Relaxed structures from a DFT study of Cl at the Σ7 (321)[-111] symmetric tilt grain boundary in fcc Cu

They can include metastable forms and reference structures, such as a clean host or a free molecule. Learned potentials proposed many of the starting structures, and made any amorphous part.

A periodic cell (1 Cl and 199 Cu atoms), relaxed in r2SCAN with the first 32 atoms held:
200
Lattice="8.2576 -3.8621 0 8.2576 7.7243 0 0 0 24.3917" pbc="T T T"
Cu 5.228 -0.902 0.662
Cu 3.164 2.96 0.662
Cu 9.357 2.96 0.662
Cu 7.293 6.822 0.662
Cu 3.298 0.558 1.048
Cu 9.491 0.558 1.048
Cu 7.427 4.42 1.048
Cu 13.62 4.42 1.048
Cu 9.492 -2.159 1.667
Cu 7.427 1.703 1.667
Cu 13.621 1.704 1.667
Cu 11.556 5.566 1.667
Cu 7.43 -0.774 1.836
Cu 5.365 3.088 1.836
Cu 11.559 3.088 1.836
Cu 9.494 6.95 1.836
Cu 4.968 -0.919 22.712
Cu 11.162 -0.919 22.712
Cu 9.097 2.943 22.712
Cu 15.29 2.943 22.712
Cu 6.919 -2.384 23.582
Cu 4.854 1.478 23.582
Cu 11.048 1.478 23.582
Cu 8.983 5.34 23.582
Cu 0.879 0.191 23.867
Cu 7.073 0.191 23.867
Cu 5.008 4.053 23.867
Cu 11.202 4.053 23.867
Cu 2.865 -1.233 23.986
Cu 9.059 -1.233 23.986
Cu 6.994 2.629 23.986
Cu 13.188 2.629 23.986
Cu 7.422 -3.176 2.491
Cu 5.357 0.686 2.488
Cu 11.551 0.684 2.493
Cu 9.485 4.55 2.486
Cu 5.373 -1.776 3
Cu 3.308 2.085 3.006
Cu 9.503 2.087 2.995
Cu 7.436 5.949 2.999
Cu 3.27 -0.404 3.408
Cu 9.463 -0.409 3.416
Cu 7.396 3.454 3.401
Cu 13.588 3.451 3.408
Cu 1.215 0.93 3.947
Cu 7.408 0.925 3.938
Cu 5.341 4.78 3.943
Cu 11.533 4.786 3.94
Cu 7.414 -1.524 4.369
Cu 5.35 2.332 4.371
Cu 11.543 2.332 4.373
Cu 9.479 6.203 4.364
Cu 5.326 -0.135 4.874
Cu 11.522 -0.141 4.889
Cu 9.455 3.727 4.868
Cu 15.643 3.728 4.874
Cu 9.464 1.245 5.346
Cu 7.392 5.096 5.348
Cu 3.269 1.242 5.371
Cu 13.584 5.097 5.351
Cu 3.254 -1.242 5.806
Cu 9.452 -1.238 5.821
Cu 7.386 2.623 5.796
Cu 13.578 2.605 5.805
Cu 1.19 0.122 6.292
Cu 7.391 0.136 6.287
Cu 5.319 3.972 6.309
Cu 11.513 3.977 6.294
Cu 7.37 -2.346 6.782
Cu 5.305 1.518 6.799
Cu 11.507 1.508 6.801
Cu 9.436 5.37 6.769
Cu 5.293 -0.947 7.233
Cu 9.439 2.92 7.236
Cu 7.374 6.762 7.23
Cu 3.237 2.922 7.287
Cu 9.451 0.436 7.738
Cu 7.369 4.281 7.735
Cu 13.559 4.254 7.721
Cu 3.238 0.407 7.766
Cu 9.433 -2.093 8.168
Cu 7.359 1.806 8.168
Cu 13.561 1.769 8.181
Cu 11.475 5.625 8.165
Cu 7.319 -0.666 8.608
Cu 11.503 3.143 8.684
Cu 5.285 3.155 8.719
Cu 9.432 7.004 8.651
Cu 7.317 -3.194 9.18
Cu 9.394 4.615 9.231
Cu 5.253 0.711 9.259
Cu 11.446 0.736 9.303
Cu 5.283 -1.775 9.533
Cu 3.236 2.125 9.605
Cu 9.435 2.188 9.565
Cu 7.379 5.989 9.596
Cu 3.238 -0.547 10.144
Cu 7.352 3.43 10.095
Cu 13.55 3.363 10.107
Cu 1.184 0.722 10.538
Cu 7.287 1.081 10.526
Cu 11.43 4.738 10.503
Cu 5.289 4.794 10.529
Cl 8.681 -0.905 10.572
Cu 11.665 2.394 11.51
Cu 5.474 2.417 11.553
Cu 9.584 6.209 11.596
Cu 5.303 -0.174 11.683
Cu 9.556 1.151 11.679
Cu 9.392 3.623 11.687
Cu 15.566 3.691 11.727
Cu 13.49 5.095 11.704
Cu 11.593 -0.189 11.75
Cu 3.315 1.217 11.759
Cu 7.419 5.104 11.768
Cu 7.28 -1.553 12.415
Cu 1.057 0.842 12.936
Cu 7.214 0.936 12.909
Cu 11.319 4.708 12.874
Cu 5.195 4.772 12.896
Cu 3.042 -0.585 13.262
Cu 7.162 3.326 13.289
Cu 13.348 3.319 13.271
Cu 9.283 -0.477 13.428
Cu 9.234 2.1 13.822
Cu 5.114 -1.768 13.86
Cu 3.037 2.112 13.873
Cu 7.153 5.972 13.896
Cu 5.068 0.72 14.104
Cu 11.3 0.746 14.113
Cu 9.192 4.583 14.092
Cu 7.147 -3.194 14.217
Cu 5.087 3.149 14.711
Cu 11.272 3.149 14.722
Cu 9.216 6.981 14.747
Cu 7.148 -0.699 14.763
Cu 7.125 1.772 15.241
Cu 13.317 1.768 15.235
Cu 11.257 5.611 15.215
Cu 9.188 -2.109 15.254
Cu 3.01 0.383 15.64
Cu 9.205 0.424 15.701
Cu 13.325 4.25 15.667
Cu 7.139 4.252 15.661
Cu 9.194 2.919 16.142
Cu 5.054 -0.953 16.162
Cu 11.252 -0.94 16.16
Cu 15.38 2.906 16.192
Cu 7.105 -2.351 16.64
Cu 5.044 1.508 16.594
Cu 11.248 1.518 16.61
Cu 9.181 5.363 16.609
Cu 0.921 0.12 17.115
Cu 7.109 0.127 17.122
Cu 5.051 3.984 17.106
Cu 11.244 3.985 17.111
Cu 2.974 -1.25 17.586
Cu 9.167 -1.242 17.598
Cu 7.106 2.616 17.594
Cu 13.297 2.613 17.604
Cu 2.971 1.242 18.024
Cu 9.167 1.252 18.047
Cu 7.101 5.098 18.041
Cu 13.29 5.102 18.045
Cu 5.022 -0.125 18.528
Cu 11.22 -0.122 18.53
Cu 9.155 3.736 18.528
Cu 15.347 3.735 18.547
Cu 7.088 -1.514 19.03
Cu 5.025 2.344 19.01
Cu 11.221 2.348 19.022
Cu 9.154 6.207 19.018
Cu 9.145 -2.911 19.477
Cu 13.272 0.947 19.482
Cu 7.079 0.951 19.483
Cu 11.207 4.813 19.48
Cu 2.94 -0.401 19.963
Cu 9.135 -0.399 19.969
Cu 7.069 3.459 19.97
Cu 13.263 3.462 19.976
Cu 5.006 -1.773 20.398
Cu 2.945 2.089 20.39
Cu 9.138 2.09 20.399
Cu 7.072 5.947 20.398
Cu 7.054 -3.141 20.927
Cu 4.99 0.72 20.917
Cu 11.182 0.72 20.922
Cu 9.118 4.582 20.919
Cu 7.071 -0.708 21.466
Cu 5.006 3.151 21.459
Cu 11.201 3.154 21.464
Cu 9.135 7.016 21.461
Cu 9.102 -2.099 21.799
Cu 7.034 1.763 21.802
Cu 13.228 1.761 21.802
Cu 11.162 5.626 21.8
Cu 2.916 0.5 22.332
Cu 9.107 0.499 22.335
Cu 7.043 4.362 22.337
Cu 13.236 4.364 22.34

A periodic cell (1 Cl and 199 Cu atoms), relaxed in r2SCAN with the first 32 atoms held:
200
Lattice="8.2576 -3.8621 0 8.2576 7.7243 0 0 0 24.3917" pbc="T T T"
Cu 5.228 -0.902 0.662
Cu 3.164 2.96 0.662
Cu 9.357 2.96 0.662
Cu 7.293 6.822 0.662
Cu 3.298 0.558 1.048
Cu 9.491 0.558 1.048
Cu 7.427 4.42 1.048
Cu 13.62 4.42 1.048
Cu 9.492 -2.159 1.667
Cu 7.427 1.703 1.667
Cu 13.621 1.704 1.667
Cu 11.556 5.566 1.667
Cu 7.43 -0.774 1.836
Cu 5.365 3.088 1.836
Cu 11.559 3.088 1.836
Cu 9.494 6.95 1.836
Cu 4.968 -0.919 22.712
Cu 11.162 -0.919 22.712
Cu 9.097 2.943 22.712
Cu 15.29 2.943 22.712
Cu 6.919 -2.384 23.582
Cu 4.854 1.478 23.582
Cu 11.048 1.478 23.582
Cu 8.983 5.34 23.582
Cu 0.879 0.191 23.867
Cu 7.073 0.191 23.867
Cu 5.008 4.053 23.867
Cu 11.202 4.053 23.867
Cu 2.865 -1.233 23.986
Cu 9.059 -1.233 23.986
Cu 6.994 2.629 23.986
Cu 13.188 2.629 23.986
Cu 7.426 -3.174 2.489
Cu 5.364 0.683 2.489
Cu 11.555 0.688 2.489
Cu 9.492 4.545 2.493
Cu 5.381 -1.781 3.001
Cu 3.313 2.087 2.993
Cu 9.508 2.083 3.006
Cu 7.445 5.949 2.994
Cu 3.281 -0.41 3.401
Cu 9.472 -0.41 3.41
Cu 7.41 3.454 3.405
Cu 13.602 3.451 3.411
Cu 1.225 0.923 3.933
Cu 7.421 0.918 3.947
Cu 5.356 4.788 3.931
Cu 11.55 4.781 3.941
Cu 7.428 -1.527 4.375
Cu 5.362 2.334 4.354
Cu 11.558 2.333 4.373
Cu 9.495 6.199 4.363
Cu 5.346 -0.145 4.873
Cu 11.537 -0.135 4.871
Cu 9.477 3.722 4.882
Cu 15.667 3.725 4.873
Cu 3.282 1.235 5.335
Cu 7.421 5.108 5.342
Cu 9.482 1.232 5.371
Cu 13.606 5.089 5.361
Cu 3.282 -1.25 5.792
Cu 9.473 -1.248 5.803
Cu 7.41 2.617 5.785
Cu 13.604 2.609 5.807
Cu 1.212 0.126 6.29
Cu 7.413 0.108 6.319
Cu 5.347 3.991 6.266
Cu 11.539 3.977 6.304
Cu 7.397 -2.356 6.787
Cu 5.338 1.513 6.751
Cu 11.532 1.512 6.799
Cu 9.474 5.385 6.775
Cu 5.346 -0.98 7.243
Cu 3.263 2.909 7.227
Cu 7.4 6.775 7.245
Cu 9.474 2.915 7.258
Cu 3.254 0.403 7.702
Cu 7.413 4.287 7.695
Cu 13.595 4.254 7.746
Cu 9.468 0.399 7.774
Cu 7.418 1.782 8.13
Cu 9.436 -2.084 8.173
Cu 13.593 1.77 8.189
Cu 11.529 5.64 8.166
Cu 5.313 3.184 8.607
Cu 7.415 -0.717 8.733
Cu 11.557 3.159 8.699
Cu 9.45 7.02 8.67
Cu 5.26 0.653 9.09
Cu 7.327 -3.15 9.24
Cu 9.483 4.611 9.227
Cu 11.506 0.706 9.258
Cu 3.265 2.097 9.539
Cu 5.333 -1.757 9.611
Cu 9.527 2.128 9.578
Cu 7.416 5.977 9.594
Cu 7.47 3.499 9.996
Cu 3.228 -0.482 10.078
Cu 13.579 3.336 10.135
Cu 9.456 -0.521 10.155
Cu 1.098 0.898 10.491
Cu 5.318 4.739 10.533
Cu 11.528 4.8 10.519
Cl 6.62 1.498 10.779
Cu 7.51 -1.514 11.478
Cu 11.661 2.415 11.465
Cu 9.602 6.274 11.465
Cu 11.468 -0.15 11.664
Cu 3.104 1.242 11.717
Cu 15.602 3.647 11.698
Cu 9.453 3.701 11.677
Cu 5.062 -0.292 11.843
Cu 9.509 1.252 11.753
Cu 7.44 5.088 11.785
Cu 13.634 5.058 11.781
Cu 5.124 2.379 12.42
Cu 7.209 0.816 12.916
Cu 0.948 0.859 12.881
Cu 13.38 0.942 12.896
Cu 11.329 4.764 12.875
Cu 9.197 -0.583 13.215
Cu 2.954 -0.536 13.298
Cu 13.282 3.313 13.295
Cu 7.162 3.383 13.387
Cu 5.029 -1.763 13.9
Cu 2.999 2.1 13.874
Cu 9.174 2.124 13.863
Cu 7.095 5.989 13.894
Cu 7.072 -3.143 14.105
Cu 11.218 0.731 14.098
Cu 9.179 4.622 14.084
Cu 5.03 0.674 14.224
Cu 7.108 -0.737 14.721
Cu 11.222 3.156 14.712
Cu 9.152 7.021 14.733
Cu 5.04 3.17 14.764
Cu 9.149 -2.103 15.213
Cu 7.079 1.756 15.232
Cu 13.258 1.772 15.249
Cu 11.2 5.626 15.234
Cu 9.163 0.387 15.623
Cu 2.956 0.388 15.678
Cu 7.097 4.28 15.696
Cu 13.284 4.254 15.665
Cu 5.016 -0.955 16.193
Cu 11.207 -0.945 16.164
Cu 9.145 2.926 16.153
Cu 15.338 2.924 16.18
Cu 7.077 -2.352 16.604
Cu 5.003 1.515 16.636
Cu 11.191 1.512 16.597
Cu 9.139 5.381 16.61
Cu 0.882 0.129 17.118
Cu 7.078 0.124 17.105
Cu 5.007 3.993 17.125
Cu 11.205 3.985 17.108
Cu 2.938 -1.249 17.603
Cu 9.132 -1.242 17.58
Cu 7.07 2.619 17.589
Cu 13.26 2.619 17.601
Cu 2.936 1.245 18.044
Cu 9.131 1.243 18.02
Cu 13.263 5.099 18.045
Cu 7.069 5.11 18.053
Cu 4.996 -0.124 18.543
Cu 11.186 -0.122 18.532
Cu 9.125 3.741 18.529
Cu 15.316 3.743 18.539
Cu 7.065 -1.513 19.016
Cu 5 2.35 19.029
Cu 11.191 2.345 19.013
Cu 9.129 6.212 19.024
Cu 9.119 -2.907 19.48
Cu 7.057 0.953 19.475
Cu 13.248 0.952 19.485
Cu 11.184 4.81 19.481
Cu 2.92 -0.398 19.975
Cu 9.114 -0.398 19.962
Cu 7.05 3.461 19.969
Cu 13.24 3.46 19.976
Cu 4.99 -1.775 20.399
Cu 2.925 2.091 20.398
Cu 9.119 2.088 20.39
Cu 7.054 5.954 20.401
Cu 7.039 -3.139 20.923
Cu 4.975 0.722 20.925
Cu 11.167 0.721 20.92
Cu 9.103 4.583 20.923
Cu 7.062 -0.706 21.459
Cu 4.997 3.155 21.464
Cu 11.188 3.153 21.459
Cu 9.126 7.018 21.463
Cu 9.089 -2.097 21.801
Cu 7.027 1.762 21.801
Cu 13.216 1.761 21.805
Cu 11.153 5.624 21.803
Cu 2.907 0.502 22.341
Cu 9.102 0.5 22.334
Cu 7.036 4.362 22.335
Cu 13.229 4.362 22.341

A periodic cell (1 Cl and 200 Cu atoms), relaxed in r2SCAN with the first 32 atoms held:
201
Lattice="8.2576 -3.8621 0 8.2576 7.7243 0 0 0 24.3917" pbc="T T T"
Cu 5.228 -0.902 0.662
Cu 3.164 2.96 0.662
Cu 9.357 2.96 0.662
Cu 7.293 6.822 0.662
Cu 3.298 0.558 1.048
Cu 9.491 0.558 1.048
Cu 7.427 4.42 1.048
Cu 13.62 4.42 1.048
Cu 9.492 -2.159 1.667
Cu 7.427 1.703 1.667
Cu 13.621 1.704 1.667
Cu 11.556 5.566 1.667
Cu 7.43 -0.774 1.836
Cu 5.365 3.088 1.836
Cu 11.559 3.088 1.836
Cu 9.494 6.95 1.836
Cu 4.968 -0.919 22.712
Cu 11.162 -0.919 22.712
Cu 9.097 2.943 22.712
Cu 15.29 2.943 22.712
Cu 6.919 -2.384 23.582
Cu 4.854 1.478 23.582
Cu 11.048 1.478 23.582
Cu 8.983 5.34 23.582
Cu 0.879 0.191 23.867
Cu 7.073 0.191 23.867
Cu 5.008 4.053 23.867
Cu 11.202 4.053 23.867
Cu 2.865 -1.233 23.986
Cu 9.059 -1.233 23.986
Cu 6.994 2.629 23.986
Cu 13.188 2.629 23.986
Cu 7.433 -3.179 2.48
Cu 5.368 0.688 2.482
Cu 11.562 0.681 2.486
Cu 9.495 4.55 2.477
Cu 5.386 -1.776 2.988
Cu 3.326 2.082 3.003
Cu 9.518 2.085 2.984
Cu 7.449 5.942 2.99
Cu 3.292 -0.407 3.403
Cu 9.488 -0.409 3.401
Cu 7.418 3.449 3.396
Cu 13.612 3.45 3.393
Cu 1.245 0.921 3.936
Cu 7.437 0.924 3.923
Cu 5.368 4.77 3.933
Cu 11.558 4.782 3.924
Cu 7.445 -1.528 4.338
Cu 11.578 2.33 4.346
Cu 9.507 6.195 4.349
Cu 5.383 2.326 4.369
Cu 5.363 -0.137 4.858
Cu 11.562 -0.146 4.877
Cu 9.491 3.718 4.851
Cu 15.685 3.718 4.851
Cu 9.513 1.245 5.324
Cu 7.434 5.084 5.334
Cu 13.626 5.092 5.321
Cu 3.314 1.23 5.368
Cu 3.3 -1.254 5.786
Cu 9.502 -1.247 5.781
Cu 7.436 2.612 5.789
Cu 13.632 2.599 5.773
Cu 7.44 0.134 6.245
Cu 1.245 0.105 6.279
Cu 5.378 3.968 6.299
Cu 11.565 3.97 6.262
Cu 7.436 -2.353 6.725
Cu 9.494 5.353 6.741
Cu 5.373 1.504 6.8
Cu 11.582 1.514 6.757
Cu 5.351 -0.967 7.204
Cu 9.506 2.906 7.225
Cu 7.441 6.732 7.205
Cu 3.321 2.904 7.255
Cu 9.523 0.428 7.673
Cu 13.617 4.244 7.672
Cu 7.437 4.266 7.718
Cu 3.317 0.38 7.757
Cu 9.532 -2.099 8.115
Cu 11.527 5.607 8.139
Cu 7.449 1.799 8.166
Cu 13.645 1.777 8.163
Cu 7.399 -0.637 8.528
Cu 11.57 3.147 8.647
Cu 9.511 6.963 8.639
Cu 5.393 3.148 8.702
Cu 7.385 -3.26 9.053
Cu 11.613 0.751 9.198
Cu 9.436 4.559 9.185
Cu 5.352 0.696 9.253
Cu 5.293 -1.813 9.498
Cu 3.355 2.099 9.584
Cu 9.539 2.13 9.597
Cu 7.454 5.976 9.623
Cu 9.673 -0.337 9.984
Cu 7.425 3.417 10.094
Cu 13.595 3.382 10.092
Cu 3.321 -0.562 10.163
Cu 1.344 0.751 10.476
Cu 7.417 1.051 10.535
Cu 11.417 4.72 10.483
Cu 5.362 4.807 10.522
Cl 7.915 -1.585 10.65
Cu 5.49 2.422 11.443
Cu 11.697 2.411 11.463
Cu 9.557 6.23 11.483
Cu 11.545 -0.164 11.684
Cu 5.279 -0.127 11.698
Cu 9.401 3.658 11.687
Cu 13.376 5.121 11.734
Cu 9.552 1.238 11.812
Cu 3.312 1.261 11.784
Cu 15.466 3.616 11.849
Cu 7.429 5.077 11.806
Cu 7.095 -1.537 12.694
Cu 0.997 0.843 12.925
Cu 7.177 0.95 12.924
Cu 11.243 4.717 12.885
Cu 5.131 4.771 12.882
Cu 2.97 -0.581 13.237
Cu 7.079 3.324 13.314
Cu 13.284 3.335 13.302
Cu 9.203 -0.47 13.419
Cu 5.001 -1.78 13.929
Cu 2.956 2.128 13.884
Cu 9.142 2.128 13.91
Cu 7.074 5.95 13.928
Cu 5.003 0.725 14.105
Cu 11.23 0.764 14.086
Cu 9.12 4.585 14.109
Cu 7.076 -3.238 14.32
Cu 5.009 3.156 14.715
Cu 11.206 3.16 14.738
Cu 9.149 6.984 14.746
Cu 7.064 -0.662 14.87
Cu 13.246 1.765 15.243
Cu 11.176 5.618 15.232
Cu 9.115 -2.099 15.252
Cu 7.048 1.785 15.273
Cu 2.948 0.387 15.635
Cu 9.148 0.428 15.721
Cu 7.073 4.247 15.684
Cu 13.25 4.242 15.715
Cu 4.982 -0.95 16.209
Cu 11.192 -0.933 16.165
Cu 9.134 2.93 16.191
Cu 15.316 2.89 16.231
Cu 4.983 1.51 16.607
Cu 11.192 1.522 16.619
Cu 9.118 5.368 16.625
Cu 7.045 -2.351 16.685
Cu 0.868 0.125 17.115
Cu 4.997 3.984 17.116
Cu 11.186 3.991 17.133
Cu 7.055 0.143 17.171
Cu 2.918 -1.244 17.6
Cu 9.118 -1.239 17.603
Cu 7.056 2.622 17.622
Cu 13.243 2.607 17.624
Cu 2.924 1.244 18.028
Cu 9.125 1.255 18.067
Cu 7.053 5.092 18.067
Cu 13.238 5.102 18.074
Cu 11.177 -0.121 18.536
Cu 4.975 -0.119 18.554
Cu 9.112 3.744 18.554
Cu 15.304 3.733 18.567
Cu 4.987 2.346 19.02
Cu 11.182 2.35 19.034
Cu 9.115 6.213 19.028
Cu 7.05 -1.51 19.052
Cu 9.11 -2.908 19.481
Cu 13.236 0.944 19.493
Cu 7.044 0.956 19.508
Cu 11.17 4.816 19.495
Cu 2.908 -0.397 19.974
Cu 9.106 -0.398 19.977
Cu 7.038 3.46 19.991
Cu 13.232 3.461 19.992
Cu 4.977 -1.772 20.412
Cu 2.918 2.089 20.395
Cu 9.111 2.092 20.411
Cu 7.043 5.946 20.41
Cu 7.032 -3.138 20.938
Cu 4.965 0.724 20.931
Cu 11.16 0.721 20.928
Cu 9.094 4.588 20.932
Cu 7.059 -0.707 21.475
Cu 4.991 3.152 21.464
Cu 11.187 3.155 21.469
Cu 9.121 7.02 21.463
Cu 9.088 -2.099 21.803
Cu 7.017 1.761 21.815
Cu 13.211 1.758 21.811
Cu 11.146 5.626 21.809
Cu 2.905 0.501 22.341
Cu 9.099 0.5 22.342
Cu 7.032 4.364 22.35
Cu 13.225 4.366 22.351

A slab (1 Cl and 200 Cu atoms), relaxed in r2SCAN with the first 32 atoms held:
201
Lattice="8.2576 -3.8621 0 8.2576 7.7243 0 0 0 36.37" pbc="T T F"
Cu 4.974 -0.899 16.291
Cu 11.168 -0.899 16.291
Cu 9.103 2.963 16.291
Cu 15.297 2.963 16.291
Cu 6.921 -2.365 17.173
Cu 4.856 1.497 17.173
Cu 11.05 1.497 17.173
Cu 8.985 5.359 17.173
Cu 0.884 0.216 17.443
Cu 7.078 0.216 17.443
Cu 5.014 4.078 17.443
Cu 11.207 4.078 17.443
Cu 2.869 -1.207 17.562
Cu 9.063 -1.207 17.562
Cu 6.998 2.655 17.562
Cu 13.192 2.655 17.562
Cu 5.237 -0.889 18.631
Cu 11.431 -0.889 18.631
Cu 9.366 2.973 18.631
Cu 15.559 2.973 18.631
Cu 3.312 0.571 19.028
Cu 9.506 0.571 19.028
Cu 7.441 4.433 19.028
Cu 13.635 4.433 19.028
Cu 9.502 -2.153 19.629
Cu 7.438 1.709 19.629
Cu 13.631 1.709 19.629
Cu 11.566 5.571 19.629
Cu 7.442 -0.772 19.793
Cu 5.377 3.09 19.793
Cu 11.571 3.09 19.793
Cu 9.506 6.952 19.793
Cl 8.85 -1.396 4.791
Cu 9.096 -2.907 6.408
Cu 13.24 1.028 6.509
Cu 7.01 1.055 6.504
Cu 11.178 4.876 6.509
Cu 9.073 -0.333 6.792
Cu 2.893 -0.393 6.919
Cu 7.015 3.507 6.901
Cu 13.209 3.49 6.907
Cu 4.953 -1.751 7.325
Cu 2.887 2.098 7.341
Cu 9.072 2.134 7.313
Cu 7.018 5.987 7.316
Cu 7 -3.143 7.781
Cu 4.935 0.716 7.768
Cu 11.13 0.722 7.76
Cu 9.069 4.595 7.761
Cu 6.991 -0.678 8.234
Cu 4.926 3.172 8.219
Cu 11.119 3.171 8.226
Cu 9.06 7.059 8.205
Cu 9.059 -2.038 8.724
Cu 6.996 1.833 8.759
Cu 13.188 1.828 8.764
Cu 11.123 5.683 8.771
Cu 9.076 0.437 9.16
Cu 2.877 0.457 9.228
Cu 7.014 4.324 9.229
Cu 13.207 4.318 9.234
Cu 4.953 -0.92 9.703
Cu 11.142 -0.921 9.689
Cu 9.083 2.941 9.698
Cu 15.279 2.937 9.703
Cu 7.019 -2.3 10.171
Cu 4.951 1.56 10.179
Cu 11.14 1.558 10.174
Cu 9.079 5.428 10.171
Cu 0.824 0.17 10.645
Cu 7.024 0.17 10.644
Cu 4.953 4.026 10.643
Cu 11.147 4.025 10.647
Cu 2.891 -1.207 11.13
Cu 9.088 -1.209 11.117
Cu 13.215 2.65 11.132
Cu 7.023 2.653 11.126
Cu 2.893 1.279 11.595
Cu 9.087 1.269 11.574
Cu 7.022 5.137 11.602
Cu 13.215 5.14 11.601
Cu 4.96 -0.094 12.084
Cu 11.149 -0.097 12.073
Cu 9.085 3.768 12.079
Cu 15.279 3.768 12.079
Cu 7.032 -1.477 12.57
Cu 4.966 2.384 12.579
Cu 11.156 2.381 12.576
Cu 9.093 6.245 12.576
Cu 9.089 -2.875 13.032
Cu 7.027 0.987 13.033
Cu 13.216 0.984 13.034
Cu 11.15 4.848 13.032
Cu 2.895 -0.372 13.523
Cu 9.089 -0.372 13.519
Cu 7.024 3.487 13.522
Cu 13.215 3.488 13.523
Cu 4.969 -1.744 13.964
Cu 2.905 2.119 13.961
Cu 9.097 2.116 13.955
Cu 7.032 5.981 13.964
Cu 7.025 -3.117 14.48
Cu 4.961 0.744 14.483
Cu 11.153 0.742 14.477
Cu 9.088 4.606 14.484
Cu 7.052 -0.682 15.018
Cu 4.987 3.179 15.023
Cu 11.178 3.179 15.021
Cu 9.116 7.042 15.02
Cu 9.08 -2.076 15.37
Cu 7.017 1.786 15.372
Cu 13.207 1.785 15.371
Cu 11.144 5.648 15.37
Cu 2.906 0.519 15.898
Cu 9.101 0.519 15.896
Cu 7.035 4.38 15.896
Cu 13.228 4.38 15.897
Cu 7.445 -3.176 20.479
Cu 5.38 0.687 20.479
Cu 11.574 0.687 20.479
Cu 9.509 4.549 20.478
Cu 5.397 -1.774 20.98
Cu 3.333 2.089 20.98
Cu 9.527 2.089 20.98
Cu 7.462 5.951 20.98
Cu 3.298 -0.412 21.389
Cu 9.492 -0.412 21.389
Cu 7.427 3.45 21.389
Cu 13.62 3.45 21.389
Cu 1.25 0.926 21.917
Cu 7.443 0.926 21.916
Cu 5.378 4.788 21.917
Cu 11.572 4.788 21.917
Cu 7.452 -1.521 22.348
Cu 5.387 2.341 22.348
Cu 11.58 2.341 22.348
Cu 9.516 6.202 22.348
Cu 5.369 -0.14 22.867
Cu 11.562 -0.14 22.868
Cu 9.498 3.722 22.867
Cu 15.691 3.722 22.867
Cu 3.313 1.233 23.336
Cu 9.506 1.233 23.336
Cu 7.441 5.095 23.335
Cu 13.635 5.095 23.336
Cu 9.5 -1.25 23.793
Cu 3.307 -1.25 23.793
Cu 7.436 2.612 23.793
Cu 13.629 2.612 23.794
Cu 1.245 0.123 24.29
Cu 7.438 0.123 24.289
Cu 5.373 3.985 24.29
Cu 11.567 3.985 24.29
Cu 7.438 -2.351 24.762
Cu 5.373 1.512 24.763
Cu 11.567 1.512 24.763
Cu 9.502 5.374 24.763
Cu 5.371 -0.977 25.247
Cu 3.306 2.885 25.247
Cu 9.499 2.885 25.247
Cu 7.435 6.747 25.246
Cu 3.305 0.396 25.724
Cu 9.498 0.395 25.724
Cu 7.434 4.258 25.723
Cu 13.627 4.258 25.724
Cu 9.493 -2.076 26.192
Cu 7.428 1.785 26.192
Cu 13.621 1.786 26.192
Cu 11.557 5.648 26.192
Cu 7.433 -0.692 26.677
Cu 5.368 3.17 26.677
Cu 11.562 3.17 26.677
Cu 9.498 7.033 26.677
Cu 7.427 -3.171 27.141
Cu 5.363 0.691 27.142
Cu 11.556 0.69 27.141
Cu 9.491 4.553 27.141
Cu 5.343 -1.804 27.608
Cu 3.279 2.058 27.608
Cu 9.472 2.057 27.608
Cu 7.407 5.92 27.607
Cu 3.273 -0.461 28.144
Cu 9.466 -0.462 28.144
Cu 7.401 3.401 28.144
Cu 13.594 3.401 28.145
Cu 1.221 0.952 28.614
Cu 7.414 0.951 28.614
Cu 5.349 4.814 28.614
Cu 11.543 4.814 28.614
Cu 7.426 -1.517 29.062
Cu 5.362 2.345 29.062
Cu 11.555 2.344 29.062
Cu 9.491 6.207 29.061
Cu 5.359 -0.147 29.468
Cu 11.552 -0.147 29.466
Cu 9.488 3.715 29.465
Cu 15.681 3.716 29.466
Cu 3.329 1.247 29.863
Cu 9.522 1.246 29.863
Cu 7.457 5.109 29.862
Cu 13.651 5.109 29.863
